Relaxed structures: R-3 Pd20Te7(11-20) on Pm-3m MgAu(110)

2 cells of Pd20Te7(11-20) on 10 of MgAu(110), with [0001] along [1-11]; the film is strained by +0.1% and −3.2% in the plane and +2.6% along its normal. The learned potential PET-MAD placed the film on the substrate, for up to three pairs of terminations. DFT then relaxed up to 6 Å on each side of the interface, with the rest of the substrate held and the rest of the film rigid, and the same atoms of each slab alone.

The interface (50 Au, 50 Mg, 80 Pd and 28 Te atoms), relaxed in r2SCAN+rVV10:
208
Lattice="6.5066 9.2018 0 -13.0132 4.6009 0 0 0 35.84" pbc="T T F"
Mg -0.001 0 6.759
Mg -9.76 4.601 6.759
Mg -6.507 4.601 6.759
Mg -3.254 4.601 6.759
Mg -0.001 4.601 6.759
Mg 3.253 4.601 6.759
Mg -6.507 9.202 6.759
Mg -3.254 9.202 6.759
Mg 0 9.202 6.759
Mg 3.253 9.202 6.759
Au -4.88 2.298 6.922
Au -1.626 2.298 6.922
Au -11.386 6.899 6.922
Au -8.133 6.899 6.922
Au -4.88 6.899 6.922
Au -1.626 6.899 6.922
Au 1.627 6.899 6.922
Au -8.133 11.5 6.922
Au -4.88 11.5 6.922
Au -1.626 11.5 6.922
Mg -6.508 2.301 9.118
Mg -3.255 2.301 9.118
Mg -0.002 2.301 9.118
Au -11.39 4.6 9.115
Au -8.136 4.6 9.115
Au -4.883 4.6 9.115
Au -1.63 4.6 9.115
Au 1.623 4.6 9.115
Mg -9.762 6.902 9.118
Mg -6.508 6.902 9.118
Mg -3.255 6.902 9.118
Mg -0.002 6.902 9.118
Mg 3.252 6.902 9.118
Au -8.136 9.201 9.115
Au -4.883 9.201 9.115
Au -1.63 9.201 9.115
Au 1.623 9.201 9.115
Au 4.877 9.201 9.115
Mg -6.508 11.503 9.118
Mg -3.255 11.503 9.118
Mg 0 0 11.41
Au -4.88 2.3 11.41
Au -1.627 2.3 11.41
Au 1.627 2.3 11.41
Mg -9.76 4.601 11.41
Mg -6.507 4.601 11.41
Mg -3.253 4.601 11.41
Mg 0 4.601 11.41
Mg 3.253 4.601 11.41
Au -8.133 6.901 11.41
Au -4.88 6.901 11.41
Au -1.627 6.901 11.41
Au 1.627 6.901 11.41
Au 4.88 6.901 11.41
Mg -6.507 9.202 11.41
Mg -3.253 9.202 11.41
Mg 0 9.202 11.41
Mg 3.253 9.202 11.41
Au -4.88 11.502 11.41
Au -1.627 11.502 11.41
Mg -3.255 2.304 13.635
Mg 0.083 2.307 13.628
Mg 3.237 6.958 13.633
Mg -6.529 2.33 13.741
Au -1.553 4.558 13.679
Mg -9.767 6.892 13.655
Mg -6.614 6.881 13.671
Mg -3.151 6.923 13.678
Mg -0.013 6.891 13.658
Au -4.931 9.159 13.742
Au 4.927 9.216 13.712
Mg -3.265 11.444 13.666
Mg -6.504 11.48 13.652
Au -11.365 4.588 13.786
Au -4.902 4.617 13.781
Au 1.714 4.617 13.825
Au -8.257 9.232 13.811
Au 1.564 9.215 13.827
Au -8.204 4.579 13.876
Au -1.52 9.218 13.928
Au -1.513 2.455 15.747
Au -4.893 6.825 15.717
Au 1.633 7.062 15.782
Au -8.156 11.38 15.779
Au -4.757 2.4 15.893
Mg -3.066 4.724 15.948
Au -11.361 6.919 15.879
Au -8.318 6.881 15.935
Au -4.941 11.427 15.866
Mg -3.343 9.085 16.021
Mg 3.375 9.296 16.037
Au -1.806 11.466 15.972
Mg 0.026 0.082 16.12
Mg -6.508 4.471 16.142
Mg 0.061 4.707 16.061
Au -1.388 7.105 16.073
Mg -6.604 9.092 16.052
Mg -9.863 4.55 16.209
Mg -0.014 9.518 16.467
Mg 3.092 4.559 16.819
Pd -1.735 1.21 18.122
Pd -4.292 5.532 18.065
Pd -4.957 8.221 18.08
Pd -7.325 12.479 18.125
Pd 0.381 3.128 18.201
Pd -1.51 5.327 18.241
Pd 1.192 5.937 18.212
Pd -8.299 3.782 18.261
Pd -10.03 6.217 18.304
Pd -7.915 8.269 18.347
Pd -2.736 10.079 18.297
Pd 1.906 10.17 18.293
Pd -4.511 12.411 18.411
Te 2.983 7.788 18.561
Te -6.856 5.851 18.663
Pd -0.33 8.201 18.681
Te -3.188 3.229 18.851
Te -6.237 10.261 18.932
Te -12.398 5.317 19.505
Te -2.756 7.54 19.525
Pd -0.44 10.892 19.526
Pd 2.651 4.078 19.616
Pd -5.455 3.854 19.999
Pd -8.61 10.679 20.004
Te 0.24 4.82 20.448
Pd 4.391 8.988 20.5
Te -2.828 11.805 20.506
Pd -5.28 6.726 20.567
Pd -1.216 2.537 20.672
Pd -4.385 9.484 20.688
Pd -2.836 5.027 20.877
Pd -7.826 4.675 21.049
Pd 1.925 6.849 21.017
Pd -6.056 11.998 20.95
Pd -3.901 1.843 21.132
Pd -7.094 8.731 21.134
Te -9.127 7.066 21.243
Te 0.678 9.271 21.208
Pd -0.85 7.054 21.517
Pd -10.585 4.778 21.569
Pd -1.898 9.725 21.907
Pd 1.286 2.833 21.956
Te 4.701 7.13 22.441
Pd -0.276 0.443 22.491
Pd -6.413 2.566 22.507
Te -5.057 4.795 22.455
Pd 3.379 4.867 22.539
Pd -3.499 7.359 22.503
Pd -0.86 4.491 22.908
Pd -6.95 6.537 22.92
Pd 2.795 8.828 22.904
Pd -4.052 11.383 22.909
Te -2.133 2.207 23.189
Te -5.386 9.108 23.189
Pd -8.619 4.359 23.743
Pd 1.141 6.66 23.743
Pd -9.657 6.953 23.824
Pd 0.103 9.254 23.824
Te -11.379 4.546 24.178
Te -1.619 6.847 24.178
Pd -3.336 4.705 24.435
Pd -6.589 11.606 24.435
Pd -4.302 1.964 24.589
Te 1.708 4.298 24.625
Pd -7.555 8.866 24.589
Te -1.545 11.199 24.625
Pd 0.18 2.189 24.751
Pd -3.073 9.091 24.751
Pd -5.993 4.218 24.938
Pd 3.767 6.519 24.938
Pd -5.044 7.05 24.942
Pd 4.716 9.35 24.942
Pd -0.823 4.853 25.682
Te -7.644 6.331 25.679
Te 2.116 8.631 25.679
Pd -4.076 11.754 25.682
Pd -10.38 5.817 26.197
Pd -0.62 8.117 26.197
Pd -2.138 2.501 26.376
Pd -9.545 8.529 26.437
Pd -5.391 9.402 26.376
Pd 0.215 10.829 26.437
Pd -8.351 3.815 26.572
Pd 1.409 6.115 26.572
Pd -2.958 6.701 26.734
Pd -6.212 13.603 26.734
Te -4.094 4.309 27.057
Te -7.347 11.21 27.057
Pd 0.901 3.371 27.445
Pd -2.353 10.272 27.445
Pd -5.712 6.578 27.583
Pd 4.048 8.879 27.583
Pd -4.168 1.84 28.131
Pd -7.421 8.742 28.131
Pd -1.64 4.587 28.2
Pd -4.894 11.489 28.2
Pd -6.313 3.848 28.3
Pd -8.341 6.052 28.281
Pd 3.447 6.148 28.3
Pd 1.419 8.353 28.281
Te -0.811 1.616 28.447
Te -4.064 8.517 28.447
Pd -11.155 5.628 28.736
Pd -1.395 7.928 28.736
Te -9.369 3.71 29.022
Te 0.39 6.011 29.022
Te -9.844 8.048 29.096
Te -0.084 10.348 29.096

The strained slab of R-3 Pd20Te7(11-20) alone (80 Pd and 28 Te atoms), relaxed in r2SCAN+rVV10:
108
Lattice="6.5066 9.2018 0 -13.0132 4.6009 0 0 0 25.6" pbc="T T F"
Te -6.445 5.86 7.225
Te 3.344 8.098 7.192
Pd -1.579 1.335 7.488
Pd -3.787 5.747 7.546
Pd -4.888 8.176 7.485
Pd -7.028 12.696 7.524
Pd -8.106 3.906 7.808
Pd 1.732 6.095 7.76
Pd -2.797 10.194 7.804
Pd 0.655 3.231 7.854
Te -6.104 10.315 7.935
Te -2.987 3.341 7.998
Pd -1.025 5.492 7.999
Pd -7.721 8.014 8.017
Pd 2.069 10.239 7.982
Pd -4.306 12.524 8.055
Pd -9.797 6.039 8.288
Pd 0.109 8.213 8.273
Te -2.459 7.731 8.58
Te -12.325 5.409 8.817
Pd -5.415 3.916 8.878
Pd -8.567 10.832 8.869
Pd -0.403 10.902 9.047
Pd -10.11 8.696 9.221
Pd -5.619 6.668 9.72
Pd 4.143 8.977 9.695
Te 0.537 4.883 9.933
Te -2.693 11.762 9.923
Pd -1.167 2.57 10.017
Pd -4.396 9.342 10.032
Pd -2.835 4.942 10.198
Pd -6.074 11.756 10.222
Pd -7.649 4.611 10.438
Pd 2.112 6.926 10.399
Pd -3.896 2.114 10.494
Pd -7.152 8.997 10.534
Te -8.876 6.956 10.589
Te 0.854 9.29 10.577
Pd -0.84 7.035 10.834
Pd -10.555 4.725 10.879
Pd 1.325 2.707 11.292
Pd -1.92 9.595 11.285
Te -5.035 4.773 11.586
Te 4.714 7.104 11.582
Pd -0.307 0.311 11.72
Pd -3.572 7.184 11.778
Pd -6.357 2.544 11.873
Pd 3.42 4.882 11.925
Pd -0.816 4.485 12.21
Pd 2.916 8.908 12.237
Pd -4.042 11.363 12.212
Pd -6.83 6.581 12.261
Te -2.091 2.212 12.477
Te -5.344 9.113 12.477
Pd -8.577 4.364 13.031
Pd 1.183 6.664 13.031
Pd -9.615 6.958 13.113
Pd 0.145 9.258 13.113
Te -11.336 4.551 13.467
Te -1.576 6.851 13.467
Pd -3.293 4.709 13.724
Pd -6.547 11.611 13.724
Pd -4.259 1.969 13.878
Te 1.751 4.302 13.913
Pd -7.513 8.87 13.878
Te -1.503 11.204 13.913
Pd 0.223 2.194 14.039
Pd -3.031 9.095 14.039
Pd -5.95 4.223 14.226
Pd 3.81 6.523 14.226
Pd -5.001 7.054 14.23
Pd 4.758 9.355 14.23
Pd -0.78 4.857 14.97
Te -7.602 6.335 14.968
Te 2.158 8.635 14.968
Pd -4.033 11.758 14.97
Pd -10.337 5.821 15.485
Pd -0.577 8.122 15.485
Pd -2.095 2.505 15.665
Pd -9.502 8.533 15.726
Pd -5.348 9.406 15.665
Pd 0.258 10.834 15.726
Pd -8.308 3.819 15.86
Pd 1.452 6.119 15.86
Pd -2.916 6.706 16.022
Pd -6.169 13.607 16.022
Te -4.051 4.313 16.346
Te -7.305 11.214 16.346
Pd 0.943 3.375 16.733
Pd -2.31 10.276 16.733
Pd -5.67 6.582 16.871
Pd 4.09 8.883 16.871
Pd -4.125 1.845 17.42
Pd -7.379 8.746 17.42
Pd -1.598 4.591 17.488
Pd -4.851 11.493 17.488
Pd -6.27 3.852 17.588
Pd -8.298 6.057 17.569
Pd 3.49 6.152 17.588
Pd 1.462 8.357 17.569
Te -0.768 1.62 17.736
Te -4.021 8.522 17.736
Pd -11.113 5.632 18.024
Pd -1.353 7.933 18.024
Te -9.327 3.715 18.311
Te 0.433 6.015 18.311
Te -9.801 8.052 18.384
Te -0.041 10.353 18.384

The interface (50 Au, 50 Mg, 80 Pd and 28 Te atoms), relaxed in r2SCAN+rVV10:
208
Lattice="6.5066 9.2018 0 -13.0132 4.6009 0 0 0 35.84" pbc="T T F"
Mg -0.001 0 6.747
Mg -9.76 4.601 6.747
Mg -6.507 4.601 6.747
Mg -3.254 4.601 6.747
Mg -0.001 4.601 6.747
Mg 3.253 4.601 6.747
Mg -6.507 9.202 6.747
Mg -3.254 9.202 6.747
Mg 0 9.202 6.747
Mg 3.253 9.202 6.747
Au -4.88 2.298 6.91
Au -1.626 2.298 6.91
Au -11.386 6.899 6.91
Au -8.133 6.899 6.91
Au -4.88 6.899 6.91
Au -1.626 6.899 6.91
Au 1.627 6.899 6.91
Au -8.133 11.5 6.91
Au -4.88 11.5 6.91
Au -1.626 11.5 6.91
Mg -6.508 2.301 9.106
Mg -3.255 2.301 9.106
Mg -0.002 2.301 9.106
Au -11.39 4.6 9.103
Au -8.136 4.6 9.103
Au -4.883 4.6 9.103
Au -1.63 4.6 9.103
Au 1.623 4.6 9.103
Mg -9.762 6.902 9.106
Mg -6.508 6.902 9.106
Mg -3.255 6.902 9.106
Mg -0.002 6.902 9.106
Mg 3.252 6.902 9.106
Au -8.136 9.201 9.103
Au -4.883 9.201 9.103
Au -1.63 9.201 9.103
Au 1.623 9.201 9.103
Au 4.877 9.201 9.103
Mg -6.508 11.503 9.106
Mg -3.255 11.503 9.106
Mg 0 0 11.398
Au -4.88 2.3 11.398
Au -1.627 2.3 11.398
Au 1.627 2.3 11.398
Mg -9.76 4.601 11.398
Mg -6.507 4.601 11.398
Mg -3.253 4.601 11.398
Mg 0 4.601 11.398
Mg 3.253 4.601 11.398
Au -8.133 6.901 11.398
Au -4.88 6.901 11.398
Au -1.627 6.901 11.398
Au 1.627 6.901 11.398
Au 4.88 6.901 11.398
Mg -6.507 9.202 11.398
Mg -3.253 9.202 11.398
Mg 0 9.202 11.398
Mg 3.253 9.202 11.398
Au -4.88 11.502 11.398
Au -1.627 11.502 11.398
Mg -6.542 2.318 13.643
Mg -9.848 6.853 13.604
Mg -3.174 6.876 13.633
Mg 3.262 6.898 13.632
Mg -6.535 11.439 13.609
Mg 0.015 2.288 13.683
Mg -3.176 2.361 13.66
Mg -6.504 6.853 13.673
Mg 0.034 6.964 13.743
Au -8.171 9.112 13.658
Au -4.823 9.198 13.732
Au -1.651 9.201 13.739
Au 1.683 9.283 13.738
Mg -3.272 11.505 13.722
Au -11.471 4.568 13.793
Au -8.158 4.553 13.847
Au -4.887 4.632 13.782
Au -1.451 4.626 13.848
Au 1.552 4.623 13.795
Au 4.938 9.172 13.764
Au -4.887 2.467 15.765
Au -8.317 6.698 15.76
Au -4.745 6.957 15.802
Au -8.118 11.482 15.841
Au -1.544 2.505 15.899
Au -11.384 6.86 15.903
Au 1.786 6.918 15.899
Mg -6.55 8.979 15.888
Mg -9.736 9.196 15.934
Au -5.17 11.421 15.897
Mg -3.119 4.761 16.013
Au -1.641 7.093 15.977
Mg 3.32 9.248 15.982
Mg 0.036 9.295 15.978
Au -1.52 11.579 15.993
Mg -9.941 4.3 16.113
Mg -3.249 9.412 16.089
Mg -0.085 0.069 16.27
Mg -6.537 4.738 16.384
Mg 0.184 4.753 16.6
Pd 0.236 7.612 18.032
Pd -3.495 3.298 18.099
Pd -9.704 5.766 18.147
Pd 3.403 6.177 18.144
Pd -6.675 10.328 18.078
Pd -2.02 1.014 18.174
Pd -6.313 2.819 18.243
Pd 2.33 3.709 18.17
Pd -3.381 7.809 18.187
Pd -1.5 9.775 18.187
Pd -1.732 5.602 18.303
Te -8.05 7.899 18.307
Pd -5.199 12.793 18.347
Pd 0.592 1.619 18.433
Te 1.776 9.922 18.372
Pd -2.496 12.348 18.586
Te -4.669 5.616 18.772
Te 5.102 7.93 19.141
Pd -7.209 5.349 19.178
Te -4.101 10.239 19.23
Te -1.032 3.341 19.497
Pd 0.781 5.364 19.474
Pd -5.746 8.038 19.665
Pd 2.268 7.879 19.968
Te -0.853 7.906 20.478
Pd -8.146 9.445 20.481
Pd -4.822 2.341 20.552
Pd -3.145 4.496 20.57
Te -10.53 5.746 20.627
Pd -6.095 11.315 20.629
Pd -0.056 0.316 20.941
Te -7.366 3.085 20.954
Pd -3.36 7.222 21.037
Pd -2.431 9.953 21.325
Pd -3.665 12.445 21.297
Pd 0.796 3.116 21.446
Te 2.494 5.385 21.391
Pd -5.618 5.132 21.72
Pd -0.791 5.511 21.742
Pd 4.32 7.416 21.78
Pd -1.881 2.395 21.888
Te -6.964 7.464 22.026
Pd -5.05 9.309 22.025
Te 2.787 9.7 22.057
Pd -8.393 5.174 22.309
Pd 1.177 7.532 22.405
Pd -9.617 7.759 22.494
Pd 0.063 10.226 22.534
Te -6.274 12.195 23.05
Te -3.102 5.271 23.068
Pd -4.376 2.993 23.279
Pd -11.359 5.435 23.28
Pd -1.599 7.736 23.28
Pd -7.567 9.873 23.303
Pd 1.197 4.962 23.734
Pd -4.822 7.112 23.713
Pd 4.938 9.412 23.713
Pd -2.057 11.864 23.734
Te -0.107 2.694 23.952
Te -3.36 9.595 23.952
Pd -6.542 4.824 24.458
Pd 3.218 7.124 24.458
Pd -7.719 7.344 24.614
Pd 2.041 9.645 24.614
Te -9.27 5.123 24.89
Te 0.489 7.423 24.89
Pd -1.275 5.447 24.979
Pd -4.529 12.349 24.979
Pd -2.391 2.408 25.332
Pd -10.622 7.378 25.277
Pd -5.644 9.309 25.332
Pd -0.862 9.679 25.277
Te -5.797 2.549 25.532
Te -9.051 9.45 25.532
Pd -3.906 4.77 25.564
Pd -7.16 11.671 25.564
Pd 0.382 0.742 25.894
Pd -2.871 7.644 25.894
Pd -8.176 3.396 26.445
Pd 1.584 5.696 26.445
Te -5.642 6.732 26.383
Te 4.118 9.033 26.383
Pd -0.061 3.492 26.485
Pd -3.314 10.393 26.485
Pd -7.518 8.38 27.342
Pd 2.242 10.68 27.342
Pd -9.064 5.993 27.459
Pd 0.696 8.294 27.459
Pd -10.732 3.808 27.705
Pd -0.972 6.108 27.705
Pd -5.536 3.877 27.816
Te -2.491 3.931 27.812
Pd 4.224 6.177 27.816
Te -5.744 10.832 27.812
Pd -10.283 8.365 28.04
Pd -0.523 10.665 28.04
Pd -1.509 1.631 28.194
Pd -3.764 6.095 28.184
Pd -4.762 8.532 28.194
Pd -7.018 12.996 28.184
Te -11.815 6.213 28.313
Te -2.055 8.514 28.313
Pd -6.594 6.2 28.738
Pd 3.166 8.501 28.738
Te -8.035 3.902 29.029
Te 1.725 6.202 29.029
Pd 0.136 3.985 29.109
Pd -3.117 10.886 29.109

The strained slab of R-3 Pd20Te7(11-20) alone (80 Pd and 28 Te atoms), relaxed in r2SCAN+rVV10:
108
Lattice="6.5066 9.2018 0 -13.0132 4.6009 0 0 0 25.6" pbc="T T F"
Pd -3.253 3.888 7.243
Pd -6.506 10.79 7.242
Te -4.878 1.756 7.316
Te -8.131 8.659 7.315
Pd -9.594 6.267 7.452
Pd 0.165 8.567 7.455
Te -4.202 6.353 7.925
Te 5.56 8.652 7.925
Pd -11.279 4.012 8.024
Pd -1.521 6.311 8.025
Pd -2.62 8.751 8.05
Pd 0.633 1.851 8.05
Pd -5.848 4.302 8.267
Pd 3.912 6.602 8.268
Te -0.666 3.967 8.545
Te -3.915 10.871 8.541
Pd -2.172 1.724 8.623
Pd 2.529 3.971 8.628
Pd -5.422 8.629 8.624
Pd -0.729 10.875 8.623
Pd -8.591 4.124 8.948
Pd 1.167 6.419 8.949
Pd -7.26 6.591 8.94
Pd 2.497 8.889 8.944
Pd -3.028 4.583 9.814
Pd -6.278 11.485 9.812
Pd -4.67 2.393 9.865
Te -10.48 5.836 9.871
Te -0.721 8.134 9.872
Pd -7.92 9.296 9.865
Pd -0.218 0.416 10.397
Pd -3.472 7.317 10.398
Te -7.066 3.147 10.803
Pd 0.787 3.158 10.766
Te 2.696 5.449 10.804
Pd -2.467 10.059 10.766
Pd -5.507 5.23 11.002
Pd -0.668 5.586 10.976
Pd 4.255 7.532 11.001
Pd -3.92 12.488 10.975
Pd -1.867 2.579 11.323
Pd -5.12 9.48 11.325
Te -6.857 7.5 11.4
Te 2.902 9.802 11.401
Pd -8.394 5.259 11.689
Pd 1.366 7.559 11.688
Pd -9.617 7.764 11.867
Pd 0.143 10.064 11.867
Te -3.006 5.293 12.326
Te -6.258 12.194 12.325
Pd -4.377 3.051 12.611
Pd -11.328 5.446 12.609
Pd -1.568 7.747 12.609
Pd -7.63 9.953 12.611
Pd -4.792 7.123 13.042
Pd 4.968 9.423 13.042
Pd 1.227 4.973 13.063
Pd -2.026 11.875 13.063
Te -0.076 2.705 13.282
Te -3.329 9.606 13.282
Pd -6.511 4.835 13.787
Pd 3.249 7.135 13.787
Pd -7.688 7.355 13.943
Pd 2.072 9.656 13.943
Te -9.24 5.134 14.219
Te 0.52 7.434 14.219
Pd -1.245 5.458 14.308
Pd -4.498 12.36 14.308
Pd -10.592 7.389 14.606
Pd -0.832 9.69 14.606
Pd -2.36 2.419 14.661
Pd -5.613 9.32 14.661
Te -5.767 2.56 14.861
Pd -3.876 4.781 14.893
Te -9.02 9.461 14.861
Pd -7.129 11.682 14.893
Pd 0.413 0.753 15.223
Pd -2.84 7.655 15.223
Te -5.611 6.743 15.712
Te 4.149 9.044 15.712
Pd -8.145 3.407 15.774
Pd -0.03 3.503 15.814
Pd 1.614 5.707 15.774
Pd -3.283 10.404 15.814
Pd -7.487 8.391 16.671
Pd 2.272 10.691 16.671
Pd -9.033 6.004 16.788
Pd 0.727 8.305 16.788
Pd -10.701 3.819 17.034
Pd -0.941 6.119 17.034
Pd -5.505 3.888 17.146
Te -2.46 3.942 17.141
Pd 4.255 6.188 17.146
Te -5.713 10.843 17.141
Pd -10.252 8.376 17.369
Pd -0.492 10.676 17.369
Pd -1.478 1.642 17.523
Pd -3.734 6.106 17.513
Pd -4.731 8.543 17.523
Pd -6.987 13.007 17.513
Te -11.785 6.224 17.642
Te -2.025 8.525 17.642
Pd -6.564 6.212 18.068
Pd 3.196 8.512 18.068
Te -8.004 3.913 18.358
Pd 0.167 3.996 18.438
Te 1.756 6.213 18.358
Pd -3.087 10.897 18.438

The interface (50 Au, 50 Mg, 80 Pd and 28 Te atoms), relaxed in r2SCAN+rVV10:
208
Lattice="6.5066 9.2018 0 -13.0132 4.6009 0 0 0 35.84" pbc="T T F"
Mg -0.001 0 6.794
Mg -9.76 4.601 6.794
Mg -6.507 4.601 6.794
Mg -3.254 4.601 6.794
Mg -0.001 4.601 6.794
Mg 3.253 4.601 6.794
Mg -6.507 9.202 6.794
Mg -3.254 9.202 6.794
Mg 0 9.202 6.794
Mg 3.253 9.202 6.794
Au -4.88 2.298 6.957
Au -1.626 2.298 6.957
Au -11.386 6.899 6.957
Au -8.133 6.899 6.957
Au -4.88 6.899 6.957
Au -1.626 6.899 6.957
Au 1.627 6.899 6.957
Au -8.133 11.5 6.957
Au -4.88 11.5 6.957
Au -1.626 11.5 6.957
Mg -6.508 2.301 9.153
Mg -3.255 2.301 9.153
Mg -0.002 2.301 9.153
Au -11.39 4.6 9.15
Au -8.136 4.6 9.15
Au -4.883 4.6 9.15
Au -1.63 4.6 9.15
Au 1.623 4.6 9.15
Mg -9.762 6.902 9.153
Mg -6.508 6.902 9.153
Mg -3.255 6.902 9.153
Mg -0.002 6.902 9.153
Mg 3.252 6.902 9.153
Au -8.136 9.201 9.15
Au -4.883 9.201 9.15
Au -1.63 9.201 9.15
Au 1.623 9.201 9.15
Au 4.877 9.201 9.15
Mg -6.508 11.503 9.153
Mg -3.255 11.503 9.153
Mg 0 0 11.445
Au -4.88 2.3 11.445
Au -1.627 2.3 11.445
Au 1.627 2.3 11.445
Mg -9.76 4.601 11.445
Mg -6.507 4.601 11.445
Mg -3.253 4.601 11.445
Mg 0 4.601 11.445
Mg 3.253 4.601 11.445
Au -8.133 6.901 11.445
Au -4.88 6.901 11.445
Au -1.627 6.901 11.445
Au 1.627 6.901 11.445
Au 4.88 6.901 11.445
Mg -6.507 9.202 11.445
Mg -3.253 9.202 11.445
Mg 0 9.202 11.445
Mg 3.253 9.202 11.445
Au -4.88 11.502 11.445
Au -1.627 11.502 11.445
Mg -9.742 6.9 13.632
Mg -3.192 11.521 13.637
Mg -0.087 2.193 13.729
Mg -6.457 2.331 13.711
Au -8.02 4.635 13.735
Au -4.86 4.658 13.717
Mg -6.417 6.953 13.746
Mg -3.275 6.95 13.725
Au 1.655 9.122 13.68
Mg -6.6 11.519 13.676
Mg -3.394 2.3 13.823
Au -1.635 4.549 13.754
Au -11.381 4.553 13.752
Mg 3.212 6.804 13.766
Mg -0.08 6.881 13.837
Au -8.117 9.178 13.798
Au -1.614 9.276 13.773
Au 1.49 4.566 13.894
Au -4.869 9.243 13.892
Au 4.648 9.176 13.882
Au -4.843 11.562 15.698
Au -11.258 6.717 15.785
Au -8.11 6.853 15.835
Au -1.937 7.586 15.947
Mg 0.226 9.458 15.927
Au -1.644 11.438 15.872
Au -1.871 2.072 15.973
Mg -9.593 4.49 16.001
Mg -3.232 4.729 16.008
Au 1.631 6.745 16
Mg 6.374 9.119 15.977
Au -8.13 11.351 16.003
Mg -6.386 4.561 16.072
Au -4.888 6.953 16.141
Mg -9.765 9.05 16.077
Mg -0.048 4.146 16.177
Mg -6.624 9.123 16.223
Mg 3.202 9.008 16.557
Au -4.619 2.379 16.822
Mg -3.765 9.423 17.02
Pd 0.049 1.657 17.992
Pd -2.072 3.706 18.136
Te -0.956 6.101 18.084
Pd -9.574 6.155 18.087
Pd 0.595 8.27 18.146
Pd -5.839 10.847 18.107
Pd -4.74 5.009 18.233
Pd -6.909 3.256 18.294
Te -11.364 4.155 18.34
Pd 3.362 5.953 18.265
Pd 5.205 8.266 18.317
Pd -3.225 7.279 18.589
Pd -5.89 8.092 18.624
Te -1.366 10.092 18.615
Te 1.924 3.723 18.751
Te -7.179 5.824 19.27
Pd -2.381 1.344 19.497
Te 2.797 8.264 19.534
Pd 1.222 10.524 19.685
Pd -8.564 8.11 19.763
Pd -9.105 3.954 19.922
Pd -3.716 9.836 19.869
Pd 0.899 6.121 19.987
Pd -0.275 3.153 20.311
Te -3.798 3.405 20.269
Te -7 10.069 20.288
Pd -1.965 5.432 20.457
Pd -11.02 5.947 20.549
Pd -1.144 8.171 20.562
Pd -5.245 12.16 20.607
Pd -6.212 4.047 20.96
Pd 3.681 6.361 21.102
Pd -1.213 10.98 21.13
Te -3.805 7.472 21.257
Te -0.521 0.599 21.375
Pd 2.213 4.107 21.359
Pd -6.395 6.763 21.77
Pd 3.305 9.095 21.957
Pd -5.366 9.503 22.249
Pd -2.197 2.596 22.285
Te -0.155 4.908 22.349
Te -3.387 11.762 22.328
Pd -3.843 4.951 22.497
Pd -4.912 2.085 22.609
Pd -8.426 4.722 22.554
Pd 1.289 7.064 22.576
Pd -7.055 11.82 22.611
Pd -8.101 8.913 22.665
Te -0.096 9.287 22.843
Te -9.844 6.886 22.892
Pd -1.739 6.893 23.047
Pd -11.437 4.592 23.063
Pd 0.467 2.535 23.273
Pd -2.758 9.432 23.284
Te -6.069 4.778 23.82
Te 3.691 7.078 23.82
Pd 2.391 4.808 24.047
Pd -0.862 11.709 24.047
Pd -4.606 7.262 24.055
Pd 5.154 9.562 24.055
Pd -1.703 4.45 24.471
Pd -7.794 6.706 24.517
Pd 1.966 9.007 24.517
Pd -4.957 11.352 24.471
Te -3.121 2.223 24.753
Te -6.375 9.124 24.753
Pd -9.535 4.343 25.196
Pd 0.225 6.644 25.196
Pd -10.505 6.91 25.474
Pd -0.745 9.21 25.474
Te -12.282 4.569 25.649
Te -2.522 6.869 25.649
Pd -4.216 4.831 25.702
Pd -7.47 11.732 25.702
Pd -0.585 2.284 25.944
Pd -3.838 9.185 25.944
Pd -5.343 2.162 26.062
Pd -8.596 9.063 26.062
Te 0.928 4.351 26.283
Pd -6.979 4.62 26.3
Pd 2.781 6.92 26.3
Te -2.325 11.253 26.283
Pd -5.865 7.274 26.612
Pd 3.895 9.575 26.612
Pd -1.298 5.344 27.3
Pd -4.552 12.245 27.3
Pd -2.836 3.163 27.533
Pd -6.089 10.064 27.533
Te -9.001 6.071 27.731
Te 0.759 8.371 27.731
Pd -11.665 5.661 27.99
Pd -1.905 7.961 27.99
Pd -10.384 8.279 28.13
Pd -0.624 10.58 28.13
Pd -3.816 5.834 28.252
Pd -7.07 12.736 28.252
Te -5.372 3.552 28.367
Te -8.625 10.453 28.367
Pd -8.612 3.616 28.453
Pd 1.148 5.916 28.453
Pd -0.142 3.26 28.575
Pd -3.395 10.161 28.575
Pd -7.65 8.1 28.722
Pd 2.11 10.401 28.722
Pd -6.567 5.697 28.908
Pd 3.193 7.997 28.908
Te -1.694 1.169 29.052
Te -4.947 8.07 29.052
